Relaxed structures from a DFT study of interstitial Al in Al3Ir (P63/mmc)

They can include metastable forms and reference structures, such as a clean host or a free molecule. Learned potentials proposed many of the starting structures, and made any amorphous part.

A periodic cell (109 Al and 36 Ir atoms), relaxed in r2SCAN:
145
Lattice="6.4076 -11.0984 0 -12.8153 0 0 0 0 -15.4911" pbc="T T T"
Al -6.404 -6.284 -14.908
Al -2.219 -6.132 -14.898
Al 2.225 -6.131 -14.898
Al 0.003 -9.947 -14.831
Al -4.11 -9.766 -14.752
Al 4.117 -9.766 -14.752
Al 0.003 -2.621 -14.824
Al -8.607 -2.407 -14.832
Al -4.202 -2.406 -14.832
Al 0.003 -0.013 -14.384
Al 0.003 -7.383 -13.812
Al -6.405 -3.684 -13.744
Ir -2.022 -8.609 -13.632
Ir 2.03 -8.609 -13.632
Ir 0.003 -4.982 -13.624
Ir -8.549 -4.883 -13.592
Ir -4.26 -4.883 -13.593
Ir -10.644 -1.259 -13.559
Ir -2.165 -1.259 -13.558
Ir -6.404 -8.621 -13.51
Ir -6.404 -1.241 -13.543
Al -2.135 -11.067 -13.365
Al 2.142 -11.067 -13.366
Al -2.096 -3.7 -13.443
Al 2.102 -3.7 -13.442
Al -4.182 -7.397 -13.339
Al 4.188 -7.397 -13.34
Al -6.404 -5.999 -12.361
Al -1.916 -6.219 -12.271
Al 1.923 -6.219 -12.271
Al -5.049 -10.386 -12.157
Al 5.056 -10.386 -12.157
Al 0.004 -9.654 -12.155
Al -8.428 -2.648 -12.188
Al -4.38 -2.647 -12.188
Al 0.003 -1.787 -12.175
Al -2.543 -8.554 -11.108
Al 2.551 -8.554 -11.108
Al -7.649 -8.055 -11.11
Al -5.16 -8.055 -11.11
Al 0.004 -4.721 -11.061
Al -8.64 -5.502 -11.049
Al -4.168 -5.503 -11.049
Al -10.479 -1.359 -10.956
Al -2.33 -1.358 -10.955
Al -6.404 -1.136 -11.004
Al 0.003 -7.464 -9.955
Al 0.003 -0.034 -9.992
Al -6.404 -3.725 -9.93
Ir -4.221 -9.918 -9.661
Ir 4.228 -9.918 -9.661
Ir -6.404 -6.194 -9.728
Ir -2.064 -6.172 -9.701
Ir 2.07 -6.172 -9.7
Al -10.638 -3.726 -9.662
Al -2.171 -3.726 -9.662
Ir 0.003 -2.522 -9.666
Al -2.107 -11.082 -9.646
Al 2.114 -11.082 -9.645
Ir 0.003 -9.914 -9.601
Ir -8.511 -2.432 -9.636
Ir -4.298 -2.431 -9.637
Al -4.184 -7.381 -8.843
Al 4.191 -7.381 -8.843
Al -6.405 -8.843 -8.509
Al -1.946 -8.639 -8.398
Al 1.952 -8.638 -8.398
Al 0.004 -5.027 -8.423
Al -8.441 -4.778 -8.403
Al -4.367 -4.777 -8.404
Al -6.405 -1.315 -8.36
Al -10.761 -1.185 -8.359
Al -2.048 -1.185 -8.358
Al -6.403 -6.285 -7.21
Al -2.185 -6.131 -7.177
Al 2.192 -6.131 -7.177
Al 0.003 -9.958 -7.069
Al -4.204 -9.812 -7.143
Al 4.21 -9.812 -7.143
Al 0.004 -2.54 -7.136
Al -8.584 -2.409 -7.093
Al -4.225 -2.408 -7.093
Al -8.548 -7.385 -6.052
Al -4.26 -7.385 -6.051
Al 0.004 -7.382 -5.898
Al -6.405 -3.712 -5.875
Al 0.003 -0.006 -5.88
Ir -6.404 -8.671 -5.78
Ir -2.086 -8.659 -5.789
Ir 2.093 -8.659 -5.789
Ir -8.558 -4.869 -5.811
Ir -4.251 -4.87 -5.811
Ir 0.003 -4.923 -5.83
Al -2.119 -3.697 -5.782
Al 2.125 -3.697 -5.781
Ir -10.682 -1.241 -5.786
Ir -6.404 -1.238 -5.784
Ir -2.127 -1.241 -5.786
Al -8.55 -0.006 -5.732
Al -4.259 -0.006 -5.732
Al -6.405 -6.214 -4.564
Al -4.313 -9.814 -4.513
Al 0.003 -9.802 -4.475
Al 4.32 -9.813 -4.513
Al -2.148 -6.209 -4.543
Al 2.155 -6.209 -4.542
Al -8.529 -2.49 -4.47
Al -4.28 -2.49 -4.47
Al 0.003 -2.421 -4.491
Al -2.182 -8.649 -3.257
Al 2.189 -8.649 -3.257
Al -8.546 -4.976 -3.272
Al -4.262 -4.977 -3.273
Al 0.004 -4.907 -3.293
Al -6.404 -8.645 -3.207
Al -10.693 -1.19 -3.221
Al -6.404 -1.188 -3.243
Al -2.116 -1.19 -3.221
Al 0.003 -7.4 -2.048
Ir -2.138 -6.165 -1.978
Ir 2.145 -6.165 -1.978
Ir -6.404 -6.14 -1.967
Al -6.404 -3.687 -2.015
Ir 0.003 -9.87 -1.943
Ir -4.228 -9.838 -1.933
Ir 4.234 -9.838 -1.933
Al -8.527 -7.392 -1.885
Al -4.281 -7.392 -1.885
Al -10.662 -3.692 -1.932
Al -2.147 -3.692 -1.932
Ir -8.527 -2.462 -1.924
Ir -4.282 -2.462 -1.924
Ir 0.003 -2.521 -1.947
Al -8.538 -0.004 -1.888
Al -4.271 -0.004 -1.888
Al 0.003 -0.01 -1.729
Al 0.003 -4.991 -0.674
Al -2.065 -8.61 -0.649
Al 2.071 -8.61 -0.649
Al -8.489 -4.876 -0.632
Al -4.32 -4.876 -0.632
Al -6.404 -1.282 -0.599
Al -10.733 -1.186 -0.582
Al -2.076 -1.187 -0.582
Al -6.404 -8.769 -0.547

A periodic cell (109 Al and 36 Ir atoms), relaxed in r2SCAN:
145
Lattice="6.4076 -11.0984 0 -12.8153 0 0 0 0 -15.4911" pbc="T T T"
Al 2.208 -6.207 -14.883
Al -2.039 -6.013 -14.887
Al -0.085 -2.625 -14.887
Al -4.223 -2.494 -14.866
Al -0.063 -9.881 -14.823
Al 4.164 -9.663 -14.818
Al -6.637 -6.172 -14.818
Al -8.562 -2.402 -14.823
Al -4.125 -9.949 -14.729
Al -4.256 -7.312 -14.409
Al -0.067 -0.056 -14.409
Ir 0.018 -4.943 -13.652
Ir -2.09 -8.626 -13.568
Ir 2.056 -8.588 -13.619
Al -0.035 -7.364 -13.577
Ir -8.622 -4.884 -13.619
Ir -4.241 -4.845 -13.552
Al 2.088 -3.684 -13.577
Ir -10.661 -1.274 -13.569
Ir -2.195 -1.304 -13.552
Al 2.159 -11.055 -13.547
Ir -6.371 -8.652 -13.537
Al -6.434 -3.74 -13.547
Ir -6.402 -1.235 -13.531
Al -2.14 -11.095 -13.304
Al -2.084 -3.73 -13.344
Al 4.263 -7.393 -13.238
Al 1.974 -6.071 -12.259
Al -4.368 -2.41 -12.269
Al 4.819 -10.333 -12.206
Al 0.225 -9.758 -12.164
Al -5.727 -6.406 -12.205
Al -2.496 -6.402 -12.218
Al -8.524 -2.713 -12.164
Al 0.026 -2.035 -12.218
Al -5.392 -10.6 -12.127
Al -4.194 -8.528 -12.127
Al 2.846 -8.339 -11.152
Al -8.441 -5.693 -11.152
Al -7.22 -8.162 -11.058
Al -0.186 -4.824 -11.1
Al -1.975 -8.787 -10.96
Al -10.464 -1.292 -10.96
Al -6.513 -1.171 -10.989
Al -4.159 -4.764 -10.941
Al -2.225 -1.414 -10.942
Al -4.247 -7.367 -9.907
Al -0.014 -0.036 -9.907
Al 2.101 -11.059 -9.804
Al 0.056 -7.41 -9.822
Al -10.642 -3.74 -9.822
Al -6.459 -3.688 -9.804
Ir -4.198 -9.907 -9.727
Ir 4.243 -9.899 -9.656
Ir 2.155 -6.176 -9.691
Ir -6.392 -6.122 -9.656
Ir -2.072 -6.133 -9.661
Ir -4.288 -2.456 -9.679
Ir 0.004 -2.537 -9.661
Ir -0.055 -9.9 -9.613
Ir -8.54 -2.4 -9.613
Al -2.139 -11.096 -9.505
Al -2.137 -3.698 -9.472
Al 4.264 -7.394 -8.894
Al -6.248 -8.723 -8.502
Al 2.012 -8.703 -8.462
Al -8.544 -4.789 -8.462
Al -2.151 -8.529 -8.369
Al 0.089 -4.983 -8.433
Al -10.776 -1.27 -8.369
Al -6.363 -1.258 -8.351
Al -4.356 -4.999 -8.348
Al -2.12 -1.126 -8.348
Al -4.221 -9.893 -7.153
Al 4.274 -9.752 -7.156
Al -6.504 -6.223 -7.156
Al 2.204 -6.204 -7.176
Al -0.047 -9.883 -7.091
Al -2.112 -6.087 -7.137
Al -4.236 -2.486 -7.117
Al -0.056 -2.526 -7.137
Al -8.551 -2.415 -7.091
Al 4.261 -7.392 -5.987
Al -4.272 -7.387 -5.864
Al -0.007 -7.385 -5.857
Al 2.121 -3.699 -5.857
Al -0.009 -0.005 -5.864
Ir -6.368 -8.654 -5.806
Ir 2.084 -8.651 -5.813
Ir -2.142 -8.629 -5.799
Ir -8.552 -4.877 -5.813
Ir -4.26 -4.924 -5.798
Ir -0.014 -4.924 -5.835
Al -6.403 -3.704 -5.823
Ir -10.684 -1.228 -5.799
Ir -6.406 -1.233 -5.787
Ir -2.136 -1.247 -5.798
Al -4.264 0 -5.823
Al -2.139 -11.096 -5.725
Al -2.138 -3.697 -5.734
Al -4.317 -9.838 -4.503
Al 0.01 -9.825 -4.471
Al 4.298 -9.836 -4.517
Al -6.419 -6.202 -4.517
Al -2.149 -6.201 -4.506
Al 2.139 -6.167 -4.543
Al -8.572 -2.494 -4.472
Al -4.288 -2.456 -4.47
Al 0.024 -2.436 -4.506
Al 2.185 -8.614 -3.271
Al -8.534 -4.983 -3.271
Al -0.035 -4.912 -3.296
Al -6.392 -8.64 -3.194
Al -2.209 -8.637 -3.224
Al -4.272 -4.981 -3.226
Al -10.712 -1.166 -3.225
Al -6.443 -1.212 -3.238
Al -2.094 -1.208 -3.226
Ir -4.244 -9.881 -1.957
Ir 4.209 -9.844 -1.953
Al -0.004 -7.41 -2.022
Ir 2.135 -6.165 -1.987
Ir -6.457 -6.121 -1.953
Ir -2.091 -6.136 -1.979
Al -10.672 -3.689 -2.022
Al -6.416 -3.683 -1.957
Ir -0.003 -2.518 -1.978
Al -4.29 0 -1.957
Al -2.139 -11.096 -1.863
Ir -0.008 -9.871 -1.93
Al -8.54 -7.4 -1.862
Al -2.162 -3.684 -1.89
Ir -8.542 -2.455 -1.93
Ir -4.298 -2.45 -1.933
Al 6.392 -11.097 -1.697
Al -4.28 -7.385 -1.697
Al 2.045 -8.636 -0.652
Al 0.078 -4.977 -0.7
Al -8.586 -4.851 -0.652
Al -6.324 -8.679 -0.553
Al -2.144 -8.566 -0.6
Al -4.344 -4.965 -0.586
Al -10.74 -1.258 -0.6
Al -6.391 -1.242 -0.588
Al -2.143 -1.153 -0.586

A periodic cell (144 Al and 48 Ir atoms), relaxed in r2SCAN:
192
Lattice="12.8153 -7.3989 0 0 14.7978 0 0 0 15.4911" pbc="T T T"
Al 10.679 -6.166 0.618
Al 4.272 -2.466 0.618
Al 8.543 -2.466 0.618
Al 2.136 1.233 0.618
Al 6.408 1.233 0.618
Al 10.679 1.233 0.618
Al 0 4.933 0.618
Al 4.272 4.933 0.618
Al 8.543 4.933 0.618
Al 2.136 8.632 0.618
Al 6.408 8.632 0.618
Al 0 12.332 0.618
Ir 8.543 -4.933 1.936
Al 6.408 -3.7 1.936
Al 10.679 -3.699 1.936
Ir 2.136 -1.233 1.936
Ir 6.408 -1.233 1.936
Ir 10.679 -1.233 1.936
Al 0 0 1.936
Al 4.272 0 1.936
Al 8.543 0 1.936
Ir 0 2.466 1.936
Ir 4.272 2.466 1.936
Ir 8.543 2.466 1.936
Al 2.136 3.7 1.936
Al 6.408 3.7 1.936
Al 10.679 3.7 1.936
Ir 2.136 6.166 1.936
Ir 6.408 6.166 1.936
Ir 10.679 6.166 1.936
Al 0 7.399 1.936
Al 4.272 7.399 1.936
Al 8.543 7.399 1.936
Ir 0 9.865 1.936
Ir 4.272 9.865 1.936
Al 2.136 11.098 1.936
Al 10.679 -6.166 3.255
Al 4.272 -2.466 3.255
Al 8.543 -2.466 3.255
Al 2.136 1.233 3.255
Al 6.408 1.233 3.255
Al 10.679 1.233 3.255
Al 0 4.933 3.255
Al 4.272 4.933 3.255
Al 8.543 4.933 3.255
Al 2.136 8.632 3.255
Al 6.408 8.632 3.255
Al 0 12.332 3.255
Al 8.543 -4.933 4.491
Al 2.136 -1.233 4.491
Al 6.408 -1.233 4.491
Al 10.679 -1.233 4.491
Al 0 2.466 4.491
Al 4.272 2.466 4.491
Al 8.543 2.466 4.491
Al 2.136 6.166 4.491
Al 6.408 6.166 4.491
Al 10.679 6.166 4.491
Al 0 9.865 4.491
Al 4.272 9.865 4.491
Ir 10.679 -6.166 5.809
Al 6.408 -3.7 5.809
Al 10.679 -3.699 5.809
Ir 4.272 -2.466 5.809
Ir 8.543 -2.466 5.809
Al 0 0 5.809
Al 4.272 0 5.809
Al 8.543 0 5.809
Ir 2.136 1.233 5.809
Ir 6.408 1.233 5.809
Ir 10.679 1.233 5.809
Al 2.136 3.7 5.809
Al 6.408 3.7 5.809
Al 10.679 3.7 5.809
Ir 0 4.933 5.809
Ir 4.272 4.933 5.809
Ir 8.543 4.933 5.809
Al 0 7.399 5.809
Al 4.272 7.399 5.809
Al 8.543 7.399 5.809
Ir 2.136 8.632 5.809
Ir 6.408 8.632 5.809
Al 2.136 11.098 5.809
Ir 0 12.332 5.809
Al 8.543 -4.933 7.127
Al 2.136 -1.233 7.127
Al 6.408 -1.233 7.127
Al 10.679 -1.233 7.127
Al 0 2.466 7.127
Al 4.272 2.466 7.127
Al 8.543 2.466 7.127
Al 2.136 6.166 7.127
Al 6.408 6.166 7.127
Al 10.679 6.166 7.127
Al 0 9.865 7.127
Al 4.272 9.865 7.127
Al 10.679 -6.166 8.364
Al 4.272 -2.466 8.364
Al 8.543 -2.466 8.364
Al 2.136 1.233 8.364
Al 6.408 1.233 8.364
Al 10.679 1.233 8.364
Al 0 4.933 8.364
Al 4.272 4.933 8.364
Al 8.543 4.933 8.364
Al 2.136 8.632 8.364
Al 6.408 8.632 8.364
Al 0 12.332 8.364
Ir 8.543 -4.933 9.682
Al 6.408 -3.7 9.682
Al 10.679 -3.699 9.682
Ir 2.136 -1.233 9.682
Ir 6.408 -1.233 9.682
Ir 10.679 -1.233 9.682
Al 0 0 9.682
Al 4.272 0 9.682
Al 8.543 0 9.682
Ir 0 2.466 9.682
Ir 4.272 2.466 9.682
Ir 8.543 2.466 9.682
Al 2.136 3.7 9.682
Al 6.408 3.7 9.682
Al 10.679 3.7 9.682
Ir 2.136 6.166 9.682
Ir 6.408 6.166 9.682
Ir 10.679 6.166 9.682
Al 0 7.399 9.682
Al 4.272 7.399 9.682
Al 8.543 7.399 9.682
Ir 0 9.865 9.682
Ir 4.272 9.865 9.682
Al 2.136 11.098 9.682
Al 10.679 -6.166 11
Al 4.272 -2.466 11
Al 8.543 -2.466 11
Al 2.136 1.233 11
Al 6.408 1.233 11
Al 10.679 1.233 11
Al 0 4.933 11
Al 4.272 4.933 11
Al 8.543 4.933 11
Al 2.136 8.632 11
Al 6.408 8.632 11
Al 0 12.332 11
Al 8.543 -4.933 12.237
Al 2.136 -1.233 12.237
Al 6.408 -1.233 12.237
Al 10.679 -1.233 12.237
Al 0 2.466 12.237
Al 4.272 2.466 12.237
Al 8.543 2.466 12.237
Al 2.136 6.166 12.237
Al 6.408 6.166 12.237
Al 10.679 6.166 12.237
Al 0 9.865 12.237
Al 4.272 9.865 12.237
Ir 10.679 -6.166 13.555
Al 6.408 -3.7 13.555
Al 10.679 -3.699 13.555
Ir 4.272 -2.466 13.555
Ir 8.543 -2.466 13.555
Al 0 0 13.555
Al 4.272 0 13.555
Al 8.543 0 13.555
Ir 2.136 1.233 13.555
Ir 6.408 1.233 13.555
Ir 10.679 1.233 13.555
Al 2.136 3.7 13.555
Al 6.408 3.7 13.555
Al 10.679 3.7 13.555
Ir 0 4.933 13.555
Ir 4.272 4.933 13.555
Ir 8.543 4.933 13.555
Al 0 7.399 13.555
Al 4.272 7.399 13.555
Al 8.543 7.399 13.555
Ir 2.136 8.632 13.555
Ir 6.408 8.632 13.555
Al 2.136 11.098 13.555
Ir 0 12.332 13.555
Al 8.543 -4.933 14.873
Al 2.136 -1.233 14.873
Al 6.408 -1.233 14.873
Al 10.679 -1.233 14.873
Al 0 2.466 14.873
Al 4.272 2.466 14.873
Al 8.543 2.466 14.873
Al 2.136 6.166 14.873
Al 6.408 6.166 14.873
Al 10.679 6.166 14.873
Al 0 9.865 14.873
Al 4.272 9.865 14.873

A periodic cell (145 Al and 48 Ir atoms), relaxed in r2SCAN:
193
Lattice="12.8153 -7.3989 0 0 14.7978 0 0 0 15.4911" pbc="T T T"
Al 10.69 1.111 0.605
Al 6.45 1.237 0.629
Al 2.038 1.299 0.605
Al 4.268 4.88 0.646
Al 8.509 4.983 0.583
Al 2.091 8.651 0.646
Al 6.53 8.7 0.57
Al 4.3 12.273 0.583
Al 0.027 12.362 0.629
Al 8.355 -2.417 0.722
Al 0.166 5.026 0.691
Al 10.63 8.44 0.722
Al 10.707 -3.687 1.064
Al 4.323 7.426 1.746
Ir 6.269 -1.129 1.836
Al 4.184 0.06 1.769
Al 10.69 3.59 1.769
Ir 10.702 5.99 1.836
Ir 10.715 -1.181 1.941
Ir 8.536 2.4 1.928
Ir 0.065 2.467 1.941
Ir 4.242 2.492 1.923
Ir 6.406 6.119 1.893
Ir 2.239 6.223 1.881
Ir 0.01 9.822 1.923
Ir 4.233 9.883 1.893
Ir 2.078 13.587 1.928
Ir 8.547 -4.934 1.953
Al 6.405 3.66 1.975
Al 2.103 11.111 1.975
Al 8.503 -0.081 2.068
Al 2.148 3.779 2.1
Al 0.077 7.365 2.1
Al 12.727 7.4 2.068
Al 6.37 -3.613 2.167
Al 8.602 7.318 2.168
Al 6.29 8.561 3.121
Al 4.179 -2.275 3.186
Al 2.196 1.206 3.224
Al 10.689 1.295 3.224
Al 8.665 4.752 3.185
Al 10.743 -5.217 3.311
Al 9.4 -2.89 3.312
Al 12.221 -2.812 3.323
Al 6.314 1.106 3.298
Al 12.66 4.912 3.298
Al 4.389 5.124 3.316
Al 2.362 8.634 3.315
Al 6.517 -1.698 4.34
Al 10.333 6.489 4.34
Al 7.443 -4.142 4.391
Al 1.972 6.069 4.415
Al 6.994 6.388 4.433
Al 8.68 8.513 4.391
Al 4.76 10.258 4.433
Al 8.483 2.43 4.492
Al 4.273 2.59 4.474
Al 0.11 9.8 4.474
Al 2.076 13.526 4.492
Al 10.683 -1.034 4.56
Al 0.177 2.366 4.56
Al 10.687 -3.698 5.486
Al 4.268 7.394 5.509
Al 4.324 0.055 5.623
Al 10.756 3.713 5.623
Ir 10.775 -6.211 5.818
Ir 4.263 -2.377 5.77
Ir 8.555 -2.365 5.818
Al 8.486 0.064 5.789
Ir 2.153 1.214 5.793
Ir 10.674 1.253 5.793
Ir 6.395 1.386 5.843
Al 6.403 3.819 5.768
Ir 0.019 4.941 5.837
Ir 8.619 4.877 5.77
Ir 6.428 8.641 5.752
Al 2.24 11.03 5.768
Ir 0.128 12.24 5.843
Al 0.029 14.712 5.789
Al 12.8 -0.011 5.899
Al 2.122 3.687 5.899
Ir 4.207 4.928 5.852
Ir 2.102 8.574 5.852
Al 6.352 -3.635 6.671
Al 8.574 7.314 6.672
Al 8.726 -4.83 6.976
Al 6.357 -1.046 7.041
Al 10.819 6.025 7.041
Al 12.709 -4.903 7.144
Al 10.655 -1.345 7.144
Al 2.222 -1.233 7.108
Al 4.293 2.445 7.112
Al 8.59 2.537 7.108
Al 12.81 2.491 7.112
Al 2.205 6.203 7.089
Al 6.196 6.197 7.075
Al 4.196 9.662 7.075
Al 8.446 -2.451 8.335
Al 10.686 1.192 8.343
Al 2.106 1.255 8.343
Al 8.508 5.002 8.297
Al 10.646 8.536 8.335
Al 6.527 8.698 8.27
Al 4.316 12.262 8.297
Al 6.449 1.291 8.376
Al 4.234 4.885 8.39
Al 0.059 4.963 8.367
Al 2.078 8.619 8.389
Al 0.073 12.334 8.376
Al 8.539 7.387 9.418
Al 6.398 11.096 9.418
Al 10.694 -3.694 9.606
Al 4.256 0.003 9.612
Al 10.677 3.68 9.611
Al 4.291 7.407 9.597
Ir 8.592 -4.907 9.703
Ir 2.123 -1.222 9.676
Ir 6.401 -1.163 9.675
Ir 10.699 -1.226 9.701
Al -0.001 0.012 9.696
Al 8.556 -0.011 9.697
Ir 8.55 2.446 9.676
Ir 0.018 2.475 9.701
Ir 4.265 2.469 9.683
Al 2.138 3.702 9.732
Al 6.417 3.687 9.695
Ir 6.362 6.115 9.673
Ir 10.739 6.12 9.675
Ir 2.14 6.165 9.685
Al 0.005 7.395 9.731
Ir 4.207 9.847 9.672
Ir 0.001 9.854 9.683
Al 2.132 11.108 9.695
Al 4.32 -2.463 10.934
Al 8.573 4.968 10.934
Al 6.454 8.656 10.914
Al 8.528 -2.517 10.965
Al 12.78 -2.489 11.006
Al 2.137 1.223 10.994
Al 6.382 1.213 10.991
Al 10.674 1.236 10.994
Al 12.787 4.916 10.991
Al 4.285 4.976 11.001
Al 2.183 8.617 11.001
Al 10.631 8.64 10.965
Al 6.44 -1.253 12.21
Al 4.265 2.497 12.232
Al 8.521 2.481 12.22
Al 2.094 6.139 12.231
Al 6.447 6.179 12.207
Al 10.68 6.2 12.21
Al 0.026 9.84 12.232
Al 4.305 9.889 12.208
Al 2.14 13.533 12.22
Al 8.565 -4.923 12.263
Al 12.781 -4.936 12.273
Al 10.661 -1.265 12.273
Ir 8.492 -2.434 13.544
Al 4.283 -0.002 13.481
Ir 2.16 1.217 13.542
Ir 6.409 1.251 13.539
Ir 10.679 1.258 13.542
Al 10.686 3.705 13.481
Ir 4.27 4.926 13.547
Ir 8.544 4.933 13.511
Ir 0.054 4.961 13.548
Al 4.266 7.393 13.459
Ir 2.132 8.63 13.547
Ir 6.394 8.621 13.513
Ir 10.684 8.567 13.544
Ir 0.019 12.319 13.539
Ir 4.275 12.328 13.511
Al 0.02 -0.004 13.57
Al 8.552 0.015 13.57
Al 12.8 0.003 13.595
Al 2.133 3.68 13.595
Al 6.408 3.71 13.558
Al 8.535 7.404 13.579
Al 2.148 11.089 13.558
Al 6.41 11.085 13.578
Al 10.684 -3.7 13.765
Al 6.367 -1.196 14.817
Al 10.694 6.107 14.817
Al 2.205 6.203 14.844
Al 8.661 -4.867 14.914
Al 12.707 -4.89 14.915
Al 10.665 -1.352 14.915
Al 2.16 -1.212 14.866
Al 4.277 2.432 14.871
Al 8.576 2.473 14.866
Al 12.791 2.484 14.871
Al 6.357 6.185 14.851
Al 4.266 9.807 14.852

A periodic cell (145 Al and 48 Ir atoms), relaxed in r2SCAN:
193
Lattice="12.8153 -7.3989 0 0 14.7978 0 0 0 15.4911" pbc="T T T"
Al 8.557 -2.581 0.577
Al 4.317 -2.467 0.627
Al 12.714 -2.479 0.603
Al 2.073 1.154 0.603
Al 6.388 1.288 0.599
Al 10.7 1.274 0.627
Al 4.372 4.991 0.616
Al 12.722 5.003 0.577
Al 2.173 8.589 0.599
Al 8.551 4.778 0.724
Al 6.277 8.717 0.724
Al 10.841 -6.071 0.772
Al 8.522 7.387 1.115
Al 8.537 -0.054 1.769
Al 2.216 3.746 1.799
Al 2.085 11.121 1.769
Ir 8.499 -4.9 1.922
Ir 6.408 -1.27 1.912
Ir 2.184 -1.238 1.881
Ir 10.699 -1.187 1.881
Al 4.307 -0.005 1.908
Ir 8.527 2.346 1.861
Ir 4.344 2.481 1.929
Ir 12.783 2.486 1.912
Ir 10.684 6.113 1.922
Ir 2.184 6.222 1.929
Al 0.012 7.434 1.909
Ir 4.158 9.913 1.861
Ir 0.132 2.543 1.961
Ir 6.385 6.154 1.968
Al 6.488 3.71 2.085
Al 10.598 3.66 2.079
Al 4.32 7.465 2.085
Al 6.332 11.049 2.079
Al 10.675 -3.684 2.17
Al 0.01 14.788 2.17
Al 8.438 -2.339 3.164
Al 6.493 1.18 3.238
Al 2.325 1.36 3.177
Al 4.232 4.91 3.233
Al 0.203 5.035 3.177
Al 2.132 8.734 3.238
Al 0.056 12.178 3.164
Al 10.588 1.086 3.296
Al 9.829 8.142 3.313
Al 4.098 12.327 3.295
Al 8.636 5.696 3.416
Al 7.114 8.332 3.416
Al 11.738 -4.18 4.39
Al 10.682 -1.71 4.426
Al 1.725 -0.992 4.426
Al 0.113 1.158 4.39
Al 8.54 2.705 4.393
Al 4.476 9.744 4.393
Al 9.16 -4.446 4.459
Al 6.35 -1.289 4.484
Al 4.361 2.443 4.508
Al 12.737 2.446 4.484
Al 2.159 6.256 4.508
Al 11.407 6.458 4.459
Al 6.258 6.081 4.558
Al 8.536 7.396 5.488
Al 8.566 0.097 5.608
Al 2.058 3.656 5.598
Al 2.23 11.07 5.609
Al 4.288 -0.087 5.749
Al 12.747 0.059 5.748
Ir 10.728 -6.137 5.793
Ir 8.514 -2.35 5.776
Ir 2.224 1.186 5.805
Ir 6.379 1.214 5.789
Ir 10.663 1.382 5.829
Al 10.651 3.834 5.761
Ir 4.189 4.886 5.795
Ir 0.003 5.034 5.805
Ir 2.104 8.618 5.79
Al 6.508 11.009 5.761
Ir 0.085 12.25 5.776
Ir 4.391 12.244 5.829
Al 6.342 3.67 5.899
Ir 8.422 4.895 5.888
Al 4.212 7.358 5.899
Ir 6.313 8.547 5.888
Al 10.611 -3.617 6.681
Al 0.036 14.699 6.681
Al 0.104 2.527 7.004
Al 6.475 -1.228 7.1
Al 10.61 -1.018 7.067
Al 4.178 2.442 7.123
Al 8.544 2.457 7.074
Al 2.067 6.099 7.123
Al 10.433 6.2 7.072
Al 8.449 9.637 7.072
Al 0.037 9.922 7.1
Al 4.263 9.872 7.074
Al 2.287 13.398 7.067
Al 6.489 6.214 7.16
Al 10.756 -6.12 8.306
Al 8.565 -2.54 8.305
Al 12.709 -2.455 8.327
Al 2.091 1.137 8.327
Al 6.388 1.254 8.333
Al 4.287 4.942 8.347
Al 12.761 4.99 8.305
Al 2.143 8.606 8.333
Al 4.357 -2.495 8.369
Al 10.696 1.323 8.369
Al 8.509 4.864 8.411
Al 6.33 8.639 8.411
Al 10.662 -3.702 9.418
Al 12.803 7.387 9.417
Al 8.531 -0.009 9.61
Al 2.142 3.704 9.609
Al 8.538 7.397 9.624
Al 2.121 11.094 9.61
Ir 2.198 -1.269 9.683
Ir 6.399 -1.233 9.67
Ir 10.678 -1.16 9.683
Al 4.276 0.008 9.675
Ir 0.038 2.489 9.701
Ir 4.285 2.47 9.678
Ir 8.53 2.458 9.673
Ir 12.81 2.46 9.67
Al 6.401 3.695 9.725
Al 10.675 3.695 9.721
Ir 10.62 6.127 9.696
Ir 2.145 6.177 9.678
Ir 6.391 6.157 9.728
Al 0.007 7.401 9.675
Al 4.263 7.397 9.725
Ir 8.479 9.835 9.696
Ir 4.257 9.859 9.673
Al 6.4 11.099 9.721
Al 10.7 -6.152 10.941
Al 8.597 -2.493 10.947
Al 0.003 12.393 10.947
Al 12.791 -2.511 10.951
Al 2.084 1.236 10.951
Al 6.423 1.206 10.978
Al 10.651 1.207 10.987
Al 4.256 4.925 10.999
Al 8.537 4.977 11.022
Al 6.442 8.606 11.022
Al 2.119 8.66 10.978
Al 4.234 12.322 10.987
Al 12.782 -4.951 12.231
Al 6.409 -1.273 12.213
Al 2.131 -1.208 12.217
Al 10.697 -1.248 12.217
Al 4.272 2.44 12.225
Al 8.533 2.505 12.218
Al 12.781 2.489 12.213
Al 2.112 6.181 12.225
Al 4.3 9.839 12.218
Al 6.408 6.167 12.299
Al 10.658 6.203 12.263
Al 8.564 9.83 12.263
Ir 4.285 -2.473 13.535
Ir 12.807 -2.458 13.539
Ir 8.549 -2.438 13.517
Al 8.541 0.015 13.474
Ir 2.138 1.223 13.539
Ir 6.398 1.227 13.53
Ir 10.68 1.25 13.536
Al 2.114 3.688 13.487
Ir 2.125 8.629 13.53
Al 2.147 11.091 13.474
Ir 0.026 12.324 13.517
Ir 10.731 -6.135 13.556
Al 6.432 -3.703 13.576
Al 10.667 -3.689 13.582
Al 4.275 -0.01 13.552
Al 12.807 0.009 13.552
Al 6.378 3.698 13.593
Al 10.688 3.724 13.576
Ir 4.232 4.911 13.551
Ir 8.526 4.869 13.559
Al 4.255 7.376 13.593
Ir 6.343 8.651 13.559
Al 0.001 14.784 13.582
Al 8.534 7.395 13.767
Al 10.637 -1.189 14.846
Al 8.552 2.43 14.828
Al 4.243 9.892 14.827
Al 2.152 13.507 14.847
Al 6.435 -1.218 14.855
Al 0.027 2.483 14.875
Al 4.219 2.483 14.872
Al 2.123 6.113 14.872
Al 6.509 6.226 14.937
Al 10.569 6.24 14.911
Al 8.552 9.734 14.911
Al 0.026 9.883 14.855
